Relaxed structures from a DFT study of SiH3 adsorbed on Si-terminated NiSi2(111) precovered with 3.3 (EtCp) per nm²

They can include metastable forms and reference structures, such as a clean host or a free molecule. Learned potentials proposed many of the starting structures, and made any amorphous part.

A slab (C35H48Ni48Si97), relaxed in rev-vdW-DF2 with the first 72 atoms held:
228
Lattice="13.3188 0 0 -6.6594 11.5344 0 0 0 32.5" pbc="T T F"
Si 2.22 0 6
Si 8.879 0 6
Si -1.11 1.922 6
Si 5.549 1.922 6
Si 2.22 3.845 6
Si 8.879 3.845 6
Si -1.11 5.767 6
Si 5.55 5.767 6
Si -4.44 7.69 6
Si 2.22 7.69 6
Si -1.11 9.612 6
Si 5.55 9.612 6
Ni 4.44 0 6.785
Ni 11.099 0 6.785
Ni 1.11 1.922 6.785
Ni 7.769 1.922 6.785
Ni -2.22 3.845 6.785
Ni 4.44 3.845 6.785
Ni 1.11 5.767 6.785
Ni 7.769 5.767 6.785
Ni -2.22 7.69 6.785
Ni 4.44 7.69 6.785
Ni -5.549 9.612 6.785
Ni 1.11 9.612 6.785
Si 0 0 7.57
Si 6.659 0 7.57
Si 3.33 1.922 7.57
Si 9.989 1.922 7.57
Si 0 3.845 7.57
Si 6.659 3.845 7.57
Si -3.33 5.767 7.57
Si 3.33 5.767 7.57
Si 0 7.69 7.57
Si 6.659 7.69 7.57
Si -3.33 9.612 7.57
Si 3.33 9.612 7.57
Si 4.44 0 9.139
Si 11.099 0 9.139
Si 1.11 1.922 9.139
Si 7.769 1.922 9.139
Si -2.22 3.845 9.139
Si 4.44 3.845 9.139
Si 1.11 5.767 9.139
Si 7.769 5.767 9.139
Si -2.22 7.69 9.139
Si 4.44 7.69 9.139
Si -5.549 9.612 9.139
Si 1.11 9.612 9.139
Ni 0 0 9.924
Ni 6.659 0 9.924
Ni 3.33 1.922 9.924
Ni 9.989 1.922 9.924
Ni 0 3.845 9.924
Ni 6.659 3.845 9.924
Ni -3.33 5.767 9.924
Ni 3.33 5.767 9.924
Ni 0 7.69 9.924
Ni 6.659 7.69 9.924
Ni -3.33 9.612 9.924
Ni 3.33 9.612 9.924
Si 2.22 0 10.709
Si 8.879 0 10.709
Si -1.11 1.922 10.709
Si 5.549 1.922 10.709
Si 2.22 3.845 10.709
Si 8.879 3.845 10.709
Si -1.11 5.767 10.709
Si 5.55 5.767 10.709
Si -4.44 7.69 10.709
Si 2.22 7.69 10.709
Si -1.11 9.612 10.709
Si 5.55 9.612 10.709
Si 0.016 0.011 12.277
Si 3.325 1.934 12.296
Si 9.999 1.951 12.291
Si 0.006 3.87 12.296
Si 6.679 3.869 12.281
Si -3.324 5.791 12.289
Si 3.332 5.787 12.307
Si 0.011 7.688 12.302
Si 6.683 7.701 12.272
Si -3.315 9.609 12.305
Si 3.322 9.599 12.286
Si 0.008 11.527 12.292
Ni 2.208 0.001 13.025
Ni 8.877 0.001 13.028
Ni 5.573 1.932 13.024
Ni 2.21 3.859 13.04
Ni 8.887 3.871 13.038
Ni 5.578 5.797 13.026
Ni 5.564 9.601 13.021
Ni -1.073 1.943 13.061
Ni -1.113 5.78 13.05
Ni -4.439 7.698 13.071
Ni 2.214 7.699 13.082
Ni -1.082 9.598 13.071
Si 4.447 11.53 13.643
Si 4.444 3.869 13.725
Si -2.23 11.53 13.75
Si 7.797 1.932 13.817
Si -2.218 3.853 13.849
Si 4.44 7.686 13.842
Si -5.547 9.62 13.846
Si 1.142 1.932 13.919
Si 1.102 5.768 13.858
Si 7.775 5.764 13.89
Si -2.22 7.691 13.858
Si 1.121 9.621 13.93
Si 5.57 1.928 15.398
Si 5.522 9.608 15.405
Si 8.85 0.006 15.486
Si -1.055 1.954 15.481
Si 8.881 3.86 15.475
Si -1.137 5.773 15.492
Si 5.557 5.798 15.457
Si 8.841 7.69 15.492
Si -4.428 11.529 15.491
Si 2.19 3.847 15.563
Si 2.195 7.681 15.562
Si -1.074 9.595 15.555
Ni 11.074 0.025 15.82
Ni 4.42 3.898 15.938
Ni -2.22 11.5 15.972
Ni 7.797 1.928 16.083
Ni 11.095 3.843 16.124
Ni 1.058 5.757 16.118
Ni -2.256 7.692 16.13
Ni 4.424 7.699 16.117
Ni 7.702 9.628 16.12
Ni 1.172 1.903 16.223
Ni 7.744 5.749 16.203
Ni 1.14 9.649 16.244
Si 13.209 0.012 16.901
Si 10.058 1.855 16.918
Si 6.569 3.78 16.904
Si 3.351 5.743 16.948
Si 9.985 5.748 16.941
Si 6.633 7.705 16.941
Si -3.383 9.638 16.913
Si 6.556 0.113 17.026
Si 3.655 1.948 17.024
Si -0.025 7.684 17.003
Si 3.438 9.698 16.965
Si -0.048 3.813 17.061
C 11.992 0.02 18.415
C 11.004 1.211 18.607
C 4.928 2.018 18.587
C 5.926 3.223 18.671
C 4.406 10.329 18.651
C 5.854 0.779 18.788
H 11.497 2.151 18.881
C 3.179 5.832 18.903
H 2.193 6.343 18.909
H 4.981 9.435 18.935
C -3.4 9.707 18.863
C -0.037 3.859 19.022
H 8.879 3.691 19.109
H 5.448 4.119 19.093
H 0.737 4.648 19.129
H -2.324 9.622 19.093
H 3.024 0.425 19.156
H 12.635 0.059 19.317
H -4.05 7.572 19.327
H 4.413 7.693 19.292
H -1.321 11.463 19.256
H 1.241 1.999 19.384
Si -0.272 7.876 19.355
C -4.004 10.963 19.378
H 4.312 2.089 19.503
C 7.048 2.69 19.502
H 2.543 3.717 19.51
C -4.222 8.637 19.483
C 6.967 1.34 19.588
H -1.809 5.185 19.614
C 4.14 6.702 19.633
C 10.151 0.668 19.681
C 0.438 2.64 19.745
C 3.12 4.602 19.75
H 7.237 5.518 19.701
H -0.306 9.33 19.716
C 3.508 10.843 19.72
C -1.2 4.313 19.845
H -1.547 7.279 19.85
C 8.178 3.561 19.963
H 7.692 0.696 20.079
H 0.851 7.266 20.141
H 1.845 9.596 20.128
C -5.053 10.648 20.184
H 6.367 8.004 20.323
C -5.201 9.203 20.255
H 9.603 1.306 20.368
C 7.781 4.947 20.468
H 8.75 3.038 20.743
H 8.678 5.529 20.733
C 2.755 9.947 20.65
H -5.675 11.365 20.719
C 4.528 6.079 20.774
H 3.345 9.034 20.831
C -0.29 2.485 20.879
C 3.905 4.764 20.854
C -1.303 3.534 20.959
C 7.055 8.486 21.037
H 3.075 2.044 21.271
H 7.142 4.88 21.361
H 5.197 6.48 21.535
H 5.72 10.169 21.457
H -0.168 1.693 21.621
H 7.518 7.656 21.597
H 5.191 3.339 21.769
H 10.35 4.485 21.9
H 1.693 11.432 21.877
C 4.198 3.793 21.96
C 6.259 9.373 21.995
C 2.368 10.571 21.991
C 11.109 3.723 22.135
C 3.164 2.688 22.159
H 10.568 2.782 22.347
H 2.168 3.111 22.355
H 5.511 8.783 22.546
H 3.262 10.916 22.534
H 1.851 9.832 22.621
H 6.918 9.854 22.735
H 4.315 4.362 22.899
H 3.444 2.042 23.003
H -0.911 5.096 23.222
C -1.434 4.143 23.393
H -0.677 3.391 23.662
H -2.109 4.267 24.252

A slab (C35H48Ni48Si97), relaxed in rev-vdW-DF2 with the first 72 atoms held:
228
Lattice="13.3188 0 0 -6.6594 11.5344 0 0 0 32.5" pbc="T T F"
Si 2.22 0 6
Si 8.879 0 6
Si -1.11 1.922 6
Si 5.549 1.922 6
Si 2.22 3.845 6
Si 8.879 3.845 6
Si -1.11 5.767 6
Si 5.55 5.767 6
Si -4.44 7.69 6
Si 2.22 7.69 6
Si -1.11 9.612 6
Si 5.55 9.612 6
Ni 4.44 0 6.785
Ni 11.099 0 6.785
Ni 1.11 1.922 6.785
Ni 7.769 1.922 6.785
Ni -2.22 3.845 6.785
Ni 4.44 3.845 6.785
Ni 1.11 5.767 6.785
Ni 7.769 5.767 6.785
Ni -2.22 7.69 6.785
Ni 4.44 7.69 6.785
Ni -5.549 9.612 6.785
Ni 1.11 9.612 6.785
Si 0 0 7.57
Si 6.659 0 7.57
Si 3.33 1.922 7.57
Si 9.989 1.922 7.57
Si 0 3.845 7.57
Si 6.659 3.845 7.57
Si -3.33 5.767 7.57
Si 3.33 5.767 7.57
Si 0 7.69 7.57
Si 6.659 7.69 7.57
Si -3.33 9.612 7.57
Si 3.33 9.612 7.57
Si 4.44 0 9.139
Si 11.099 0 9.139
Si 1.11 1.922 9.139
Si 7.769 1.922 9.139
Si -2.22 3.845 9.139
Si 4.44 3.845 9.139
Si 1.11 5.767 9.139
Si 7.769 5.767 9.139
Si -2.22 7.69 9.139
Si 4.44 7.69 9.139
Si -5.549 9.612 9.139
Si 1.11 9.612 9.139
Ni 0 0 9.924
Ni 6.659 0 9.924
Ni 3.33 1.922 9.924
Ni 9.989 1.922 9.924
Ni 0 3.845 9.924
Ni 6.659 3.845 9.924
Ni -3.33 5.767 9.924
Ni 3.33 5.767 9.924
Ni 0 7.69 9.924
Ni 6.659 7.69 9.924
Ni -3.33 9.612 9.924
Ni 3.33 9.612 9.924
Si 2.22 0 10.709
Si 8.879 0 10.709
Si -1.11 1.922 10.709
Si 5.549 1.922 10.709
Si 2.22 3.845 10.709
Si 8.879 3.845 10.709
Si -1.11 5.767 10.709
Si 5.55 5.767 10.709
Si -4.44 7.69 10.709
Si 2.22 7.69 10.709
Si -1.11 9.612 10.709
Si 5.55 9.612 10.709
Si 6.682 0.012 12.306
Si 13.307 0.017 12.282
Si 3.349 1.95 12.283
Si 9.986 1.937 12.28
Si -0.005 3.886 12.301
Si 6.662 3.854 12.286
Si -3.324 5.771 12.282
Si 3.354 5.783 12.283
Si 0.003 7.707 12.294
Si 6.67 7.68 12.3
Si -3.312 9.61 12.294
Si 3.337 9.628 12.279
Ni 2.226 0.013 13.015
Ni 5.563 1.936 13.05
Ni 12.189 1.948 13.029
Ni 2.241 3.877 13.025
Ni 8.876 3.853 13.029
Ni 2.235 7.702 13.021
Ni 5.543 9.613 13.018
Ni 8.914 0.012 13.076
Ni -1.133 5.815 13.101
Ni 5.559 5.753 13.084
Ni -4.416 7.673 13.051
Ni -1.103 9.622 13.069
Si 1.106 1.949 13.741
Si 7.766 9.602 13.743
Si 4.446 0.017 13.813
Si 7.781 1.928 13.829
Si 11.085 3.856 13.843
Si 1.118 5.782 13.802
Si 4.448 7.683 13.817
Si 1.123 9.614 13.828
Si 11.141 0.005 13.869
Si 4.431 3.833 13.907
Si 7.778 5.763 13.872
Si -2.234 7.732 13.943
Si 2.198 0.035 15.379
Si 8.868 3.853 15.431
Si 2.246 7.696 15.432
Si 5.552 9.556 15.449
Si 8.993 0.005 15.504
Si 5.593 1.921 15.491
Si 12.18 1.964 15.458
Si 2.229 3.877 15.47
Si 5.559 5.719 15.533
Si -1.156 5.843 15.521
Si 8.887 7.669 15.499
Si -1.08 9.675 15.514
Ni 1.07 1.983 15.967
Ni 1.089 5.803 16.05
Ni 7.758 9.562 15.969
Ni 4.416 0.041 16.082
Ni 7.836 1.927 16.093
Ni 11.07 3.883 16.119
Ni 4.431 7.641 16.078
Ni 1.159 9.63 16.096
Ni 4.429 3.77 16.209
Ni 7.786 5.756 16.167
Ni 4.585 11.505 16.162
Ni -2.288 7.869 16.304
Si 6.722 0.034 16.885
Si 10.027 1.921 16.945
Si -0.006 3.868 16.909
Si 0.06 7.712 16.899
Si 3.374 9.569 16.923
Si 3.171 1.832 17.045
Si 6.686 3.818 16.97
Si 3.317 5.734 16.956
Si 9.991 5.747 16.987
Si 6.663 7.703 16.957
Si -3.506 9.852 17.03
Si -6.412 11.519 16.96
C -2.187 7.771 18.361
C 1.378 0.021 18.577
H 5.299 7.018 18.745
C -0.694 7.676 18.707
C 6.521 0.015 18.796
C 2.265 1.288 18.791
H 2.031 4.977 18.77
C -2.821 6.433 18.758
C -4.269 10.377 18.825
H -1.02 10.883 18.836
C 2.933 5.623 18.863
C 6.247 7.584 18.867
H -2.664 8.592 18.902
H 5.416 1.996 18.989
H 1.944 7.676 19.034
Si 10.692 1.177 19.081
H 12.165 1.468 19.108
H 1.679 2.179 19.069
H -0.29 8.559 19.231
H -4.792 9.471 19.175
H -3.761 6.545 19.324
H 5.312 9.623 19.297
H 3.823 11.249 19.279
C 6.171 1.328 19.398
H -5.969 11.525 19.444
H 10.928 3.731 19.476
C -1.746 5.725 19.508
H 7.481 5.789 19.51
C -0.582 6.414 19.469
C 2.603 6.934 19.483
H 1.46 10.086 19.531
C 5.966 8.824 19.647
H 4.362 4.04 19.666
C 0.941 11.032 19.686
C 3.195 0.803 19.836
C 3.897 5.012 19.821
C 7.136 6.791 19.758
C -3.359 10.986 19.867
H 0.339 6.1 19.957
H 0.032 3.643 20.236
C -1.993 4.446 20.221
H -1.637 9.749 20.217
H 10.089 1.875 20.258
H 3.761 1.469 20.491
C 6.895 1.527 20.534
H 8.307 3.913 20.555
C 7.785 0.377 20.704
C 3.25 7.055 20.676
C -2.431 10.251 20.795
C -0.787 3.855 20.942
H 10.495 4.597 20.933
C 4.047 5.848 20.883
C 7.302 7.469 20.922
C 6.579 8.74 20.865
H 12.702 0.036 21.03
H -3.622 8.444 21.113
H 3.063 9.139 21.095
H 5.923 3.311 21.168
H -1.053 2.911 21.439
H -1.904 11.001 21.408
H 8.489 0.257 21.53
C 6.774 2.684 21.478
C 8.037 3.545 21.556
C 3.102 8.186 21.649
H 4.629 10.678 21.627
H -0.403 4.546 21.708
C -3.061 9.187 21.696
H 4.682 5.675 21.754
H 7.856 7.118 21.796
H 8.893 2.969 21.938
H 0.934 8.059 21.876
C 5.674 10.937 21.851
C 6.54 9.694 22.022
H 7.885 4.413 22.216
H 3.989 8.236 22.3
H -2.276 8.653 22.254
H -5.746 10.008 22.255
H -3.748 9.636 22.427
H 6.531 2.304 22.488
C 1.836 8.05 22.508
H 12.345 0.012 22.767
H 6.209 9.133 22.917
H 1.839 7.104 23.07
H 1.755 8.878 23.229

A slab (C35H48Ni48Si97), relaxed in rev-vdW-DF2 with the first 72 atoms held:
228
Lattice="13.3188 0 0 -6.6594 11.5344 0 0 0 32.5" pbc="T T F"
Si 2.22 0 6
Si 8.879 0 6
Si -1.11 1.922 6
Si 5.549 1.922 6
Si 2.22 3.845 6
Si 8.879 3.845 6
Si -1.11 5.767 6
Si 5.55 5.767 6
Si -4.44 7.69 6
Si 2.22 7.69 6
Si -1.11 9.612 6
Si 5.55 9.612 6
Ni 4.44 0 6.785
Ni 11.099 0 6.785
Ni 1.11 1.922 6.785
Ni 7.769 1.922 6.785
Ni -2.22 3.845 6.785
Ni 4.44 3.845 6.785
Ni 1.11 5.767 6.785
Ni 7.769 5.767 6.785
Ni -2.22 7.69 6.785
Ni 4.44 7.69 6.785
Ni -5.549 9.612 6.785
Ni 1.11 9.612 6.785
Si 0 0 7.57
Si 6.659 0 7.57
Si 3.33 1.922 7.57
Si 9.989 1.922 7.57
Si 0 3.845 7.57
Si 6.659 3.845 7.57
Si -3.33 5.767 7.57
Si 3.33 5.767 7.57
Si 0 7.69 7.57
Si 6.659 7.69 7.57
Si -3.33 9.612 7.57
Si 3.33 9.612 7.57
Si 4.44 0 9.139
Si 11.099 0 9.139
Si 1.11 1.922 9.139
Si 7.769 1.922 9.139
Si -2.22 3.845 9.139
Si 4.44 3.845 9.139
Si 1.11 5.767 9.139
Si 7.769 5.767 9.139
Si -2.22 7.69 9.139
Si 4.44 7.69 9.139
Si -5.549 9.612 9.139
Si 1.11 9.612 9.139
Ni 0 0 9.924
Ni 6.659 0 9.924
Ni 3.33 1.922 9.924
Ni 9.989 1.922 9.924
Ni 0 3.845 9.924
Ni 6.659 3.845 9.924
Ni -3.33 5.767 9.924
Ni 3.33 5.767 9.924
Ni 0 7.69 9.924
Ni 6.659 7.69 9.924
Ni -3.33 9.612 9.924
Ni 3.33 9.612 9.924
Si 2.22 0 10.709
Si 8.879 0 10.709
Si -1.11 1.922 10.709
Si 5.549 1.922 10.709
Si 2.22 3.845 10.709
Si 8.879 3.845 10.709
Si -1.11 5.767 10.709
Si 5.55 5.767 10.709
Si -4.44 7.69 10.709
Si 2.22 7.69 10.709
Si -1.11 9.612 10.709
Si 5.55 9.612 10.709
Si 0.015 0.012 12.277
Si 3.324 1.936 12.296
Si 10 1.953 12.291
Si 0.005 3.871 12.297
Si 6.68 3.87 12.281
Si -3.324 5.792 12.289
Si 3.333 5.788 12.306
Si 0.011 7.687 12.303
Si 6.684 7.701 12.272
Si -3.314 9.609 12.305
Si 3.322 9.601 12.286
Si 0.008 11.527 12.292
Ni 2.208 0.002 13.023
Ni 8.878 0.003 13.026
Ni 5.573 1.933 13.022
Ni 2.209 3.861 13.04
Ni 8.887 3.873 13.038
Ni 5.579 5.797 13.026
Ni 5.563 9.601 13.02
Ni -1.074 1.944 13.062
Ni -1.114 5.779 13.054
Ni -4.439 7.7 13.072
Ni 2.214 7.7 13.08
Ni -1.081 9.598 13.073
Si 4.447 11.53 13.643
Si 4.444 3.87 13.723
Si -2.231 11.531 13.745
Si 7.797 1.933 13.815
Si 4.44 7.686 13.842
Si -5.548 9.622 13.846
Si 1.141 1.934 13.917
Si -2.22 3.853 13.854
Si 1.103 5.771 13.859
Si 7.777 5.765 13.891
Si -2.22 7.691 13.861
Si 1.124 9.623 13.927
Si 5.567 1.928 15.395
Si 5.52 9.611 15.404
Si 8.854 0.012 15.484
Si -1.057 1.954 15.484
Si 8.88 3.86 15.477
Si -1.138 5.769 15.497
Si 5.557 5.798 15.456
Si 8.842 7.695 15.495
Si -4.431 11.533 15.487
Si 2.189 3.854 15.562
Si 2.197 7.686 15.561
Si -1.071 9.595 15.556
Ni 11.075 0.027 15.82
Ni 4.418 3.899 15.936
Ni -2.223 11.499 15.966
Ni 7.795 1.93 16.079
Ni 11.092 3.837 16.131
Ni 1.059 5.766 16.119
Ni -2.254 7.691 16.135
Ni 4.425 7.699 16.116
Ni 7.699 9.634 16.12
Ni 1.173 1.909 16.22
Ni 7.745 5.752 16.204
Ni 1.147 9.655 16.239
Si 13.206 0.025 16.902
Si 10.052 1.847 16.938
Si 6.566 3.781 16.9
Si 9.985 5.747 16.945
Si 6.633 7.707 16.939
Si -3.384 9.644 16.91
Si 6.554 0.111 17.011
Si 3.65 1.947 17.021
Si 3.356 5.746 16.953
Si -0.021 7.691 17.003
Si 3.448 9.7 16.971
Si -0.047 3.816 17.052
C 11.996 0.03 18.424
C 10.976 1.194 18.641
C 4.927 2.01 18.581
C 4.445 10.313 18.648
C 5.925 3.215 18.664
C 5.851 0.769 18.77
H 11.45 2.139 18.939
C 3.211 5.827 18.91
H 2.228 6.348 18.929
H 5.046 9.424 18.891
C -3.419 9.704 18.86
C -0.005 3.883 19.003
H 8.874 3.692 19.057
H 5.45 4.107 19.096
H 0.829 4.612 19.075
H -2.346 9.607 19.103
H 3.015 0.418 19.2
H -1.32 11.453 19.241
H 12.644 0.071 19.323
H -4.095 7.562 19.266
H 4.465 7.679 19.316
H 1.147 1.954 19.408
Si -0.21 7.966 19.353
C -4.014 10.953 19.409
H 4.314 2.078 19.5
C 7.056 2.675 19.478
H 2.565 3.709 19.509
C -4.249 8.625 19.456
C 6.977 1.326 19.557
H -1.625 5.384 19.58
C 4.177 6.688 19.647
C 10.149 0.606 19.72
H 7.228 5.48 19.709
H -0.121 9.426 19.685
C 0.39 2.657 19.755
C -1.103 4.463 19.832
C 3.139 4.595 19.755
C 3.563 10.783 19.75
C 8.194 3.539 19.925
H -1.521 7.485 19.881
H 7.718 0.682 20.019
H 0.867 7.275 20.134
H 2.279 9.144 20.167
C -5.216 9.18 20.245
C -5.056 10.626 20.218
H 9.602 1.214 20.435
C 7.795 4.912 20.462
H 8.787 3.002 20.679
H 8.688 5.5 20.719
H 6.911 7.469 20.654
C 2.947 9.83 20.722
C 4.545 6.063 20.794
H -5.679 11.325 20.778
C -0.327 2.599 20.906
C 3.915 4.752 20.866
C -1.242 3.734 20.978
H 6.11 9.011 20.989
C 7.073 8.473 21.066
H 3.746 9.168 21.102
H 3.068 2.038 21.264
H 7.172 4.824 21.366
H -2.721 6.058 21.595
H 5.202 6.463 21.566
H 1.296 10.982 21.594
H -0.247 1.831 21.679
H 5.19 3.318 21.782
C 2.201 10.442 21.904
C 4.198 3.776 21.97
H 10.223 3.567 22.057
C 3.159 2.673 22.158
C -2.102 4.037 22.173
H 2.165 3.099 22.357
C -2.273 5.533 22.451
C 7.471 8.373 22.546
H 2.844 11.144 22.458
H -1.298 6.004 22.647
H 1.886 9.653 22.602
H 8.403 7.799 22.657
H 4.313 4.34 22.912
H 3.436 2.017 22.996
H 7.638 9.37 22.98
H -1.654 3.55 23.056
H 6.686 7.875 23.137
H -2.921 5.701 23.323

A slab (C35H48Ni48Si97), relaxed in rev-vdW-DF2 with the first 72 atoms held:
228
Lattice="13.3188 0 0 -6.6594 11.5344 0 0 0 32.5" pbc="T T F"
Si 2.22 0 6
Si 8.879 0 6
Si -1.11 1.922 6
Si 5.549 1.922 6
Si 2.22 3.845 6
Si 8.879 3.845 6
Si -1.11 5.767 6
Si 5.55 5.767 6
Si -4.44 7.69 6
Si 2.22 7.69 6
Si -1.11 9.612 6
Si 5.55 9.612 6
Ni 4.44 0 6.785
Ni 11.099 0 6.785
Ni 1.11 1.922 6.785
Ni 7.769 1.922 6.785
Ni -2.22 3.845 6.785
Ni 4.44 3.845 6.785
Ni 1.11 5.767 6.785
Ni 7.769 5.767 6.785
Ni -2.22 7.69 6.785
Ni 4.44 7.69 6.785
Ni -5.549 9.612 6.785
Ni 1.11 9.612 6.785
Si 0 0 7.57
Si 6.659 0 7.57
Si 3.33 1.922 7.57
Si 9.989 1.922 7.57
Si 0 3.845 7.57
Si 6.659 3.845 7.57
Si -3.33 5.767 7.57
Si 3.33 5.767 7.57
Si 0 7.69 7.57
Si 6.659 7.69 7.57
Si -3.33 9.612 7.57
Si 3.33 9.612 7.57
Si 4.44 0 9.139
Si 11.099 0 9.139
Si 1.11 1.922 9.139
Si 7.769 1.922 9.139
Si -2.22 3.845 9.139
Si 4.44 3.845 9.139
Si 1.11 5.767 9.139
Si 7.769 5.767 9.139
Si -2.22 7.69 9.139
Si 4.44 7.69 9.139
Si -5.549 9.612 9.139
Si 1.11 9.612 9.139
Ni 0 0 9.924
Ni 6.659 0 9.924
Ni 3.33 1.922 9.924
Ni 9.989 1.922 9.924
Ni 0 3.845 9.924
Ni 6.659 3.845 9.924
Ni -3.33 5.767 9.924
Ni 3.33 5.767 9.924
Ni 0 7.69 9.924
Ni 6.659 7.69 9.924
Ni -3.33 9.612 9.924
Ni 3.33 9.612 9.924
Si 2.22 0 10.709
Si 8.879 0 10.709
Si -1.11 1.922 10.709
Si 5.549 1.922 10.709
Si 2.22 3.845 10.709
Si 8.879 3.845 10.709
Si -1.11 5.767 10.709
Si 5.55 5.767 10.709
Si -4.44 7.69 10.709
Si 2.22 7.69 10.709
Si -1.11 9.612 10.709
Si 5.55 9.612 10.709
Si -0.001 0.004 12.283
Si 6.659 0.008 12.308
Si 3.328 1.928 12.287
Si 10.007 1.917 12.277
Si 0.043 3.861 12.295
Si 6.645 3.851 12.294
Si -3.313 5.79 12.282
Si 3.327 5.78 12.286
Si -0.002 7.713 12.286
Si 6.66 7.704 12.308
Si -3.32 9.623 12.288
Si 3.334 9.617 12.282
Ni -1.094 1.937 13.02
Ni 8.898 3.844 13.013
Ni -1.098 5.783 13.028
Ni 5.523 5.77 13.049
Ni 2.215 7.707 13.036
Ni -4.443 11.532 13.028
Ni 2.24 11.527 13.044
Ni 5.524 1.936 13.05
Ni 2.284 3.853 13.117
Ni -4.419 7.708 13.051
Ni -1.116 9.623 13.07
Ni 5.537 9.624 13.064
Si 7.765 5.774 13.734
Si 4.426 0.011 13.833
Si 1.119 1.921 13.821
Si 7.759 1.912 13.769
Si -2.194 3.853 13.78
Si 1.113 5.772 13.825
Si 4.427 7.692 13.832
Si -5.551 9.613 13.834
Si 1.104 9.622 13.845
Si 11.107 0.027 13.853
Si -2.214 7.687 13.88
Si 4.494 3.845 13.992
Si -1.081 1.953 15.429
Si 8.906 3.835 15.364
Si -1.094 5.774 15.441
Si 2.184 7.705 15.437
Si -4.476 11.517 15.441
Si 5.546 1.892 15.524
Si 2.329 3.855 15.529
Si 5.545 5.797 15.509
Si -4.436 7.73 15.53
Si -1.128 9.618 15.519
Si 5.514 9.654 15.494
Si 2.242 11.508 15.491
Ni 7.753 1.857 16.003
Ni -2.215 3.857 16.037
Ni 7.756 5.806 15.957
Ni 4.391 0.005 16.09
Ni 11.107 0.085 16.139
Ni 1.135 1.945 16.088
Ni 1.129 5.756 16.096
Ni 4.399 7.701 16.1
Ni 1.093 9.604 16.126
Ni 7.73 9.631 16.103
Ni -2.222 7.661 16.171
Ni 4.661 3.853 16.407
Si 0.017 0.042 16.93
Si 3.295 1.891 16.939
Si -0.025 3.845 16.897
Si 9.908 5.706 16.928
Si 3.3 5.814 16.949
Si 0.001 7.669 16.927
Si 6.621 7.699 16.931
Si 3.33 9.617 16.908
Si 9.907 2.012 16.954
Si -3.323 9.636 16.99
Si 0.012 11.516 17
Si 7.136 3.837 17.055
C 4.288 3.849 18.451
C 8.399 3.869 18.634
C 3.397 2.637 18.746
C 9.368 5.095 18.734
C 9.361 2.648 18.756
C 3.452 5.093 18.764
H 7.979 7.435 18.823
H -4.542 9.002 18.84
H -1.474 11.151 18.815
C 6.881 7.582 18.86
C -3.55 9.481 18.915
C -0.396 11.41 18.921
H 5.23 3.825 19.01
Si 3.52 10.288 19.133
H 8.865 1.79 19.232
H 8.909 5.95 19.248
H 0.747 6.122 19.163
H 2.603 11.455 19.22
C 2.158 3.222 19.313
H 6.365 5.411 19.302
H 11.908 1.554 19.425
H 3.863 1.866 19.382
H 5.999 2.088 19.417
C 2.195 4.58 19.37
H 3.977 5.859 19.352
H -2.302 7.625 19.368
H 4.885 10.792 19.44
C 10.535 3.192 19.51
C 10.531 4.543 19.479
H 0.327 9.326 19.5
H 6.856 9.783 19.464
H -4.4 11.509 19.527
H 7.793 3.869 19.56
C 6.312 6.443 19.63
C 6.355 1.116 19.745
H 1.327 2.614 19.679
C -2.678 8.583 19.721
C 6.574 8.762 19.713
C 0.224 10.371 19.79
C -3.751 10.673 19.791
H -1.994 5.175 19.887
C 1.17 5.486 19.968
C 11.578 2.328 20.145
H 3.123 9.258 20.145
H -0.856 2.945 20.373
H 0.335 4.882 20.36
H 2.515 7.061 20.684
C 5.79 6.907 20.794
C 5.955 8.356 20.857
C -2.462 9.161 20.93
C 6.89 0.821 20.964
C -3.135 10.455 20.991
C 0.559 10.932 20.98
C 1.726 6.398 21.071
H 10.227 0.995 21.241
H 6.598 3.667 21.219
H 2.852 1.685 21.414
C 11.09 1.651 21.433
H 0.928 7.037 21.478
H 5.32 6.301 21.573
H -1.875 8.74 21.747
H 5.532 10.256 21.721
H 1.007 10.414 21.83
H 11.888 1.036 21.879
H 2.151 5.808 21.898
H 1.528 0.637 21.967
H 5.21 2.837 21.96
C 5.597 9.203 22.036
C 7.09 1.741 22.133
C 6.287 3.04 22.069
C 2.559 0.96 22.186
H 8.166 1.975 22.236
H 10.786 2.406 22.174
C -3.148 11.304 22.227
H 4.54 0.12 22.427
H 4.598 8.921 22.414
H 7.625 9.375 22.81
H 6.435 3.638 22.981
H 6.827 1.191 23.055
H -3.403 10.654 23.085
H 2.549 1.489 23.151
C 6.63 9.07 23.167
H 6.706 8.029 23.514
H 6.358 9.698 24.028
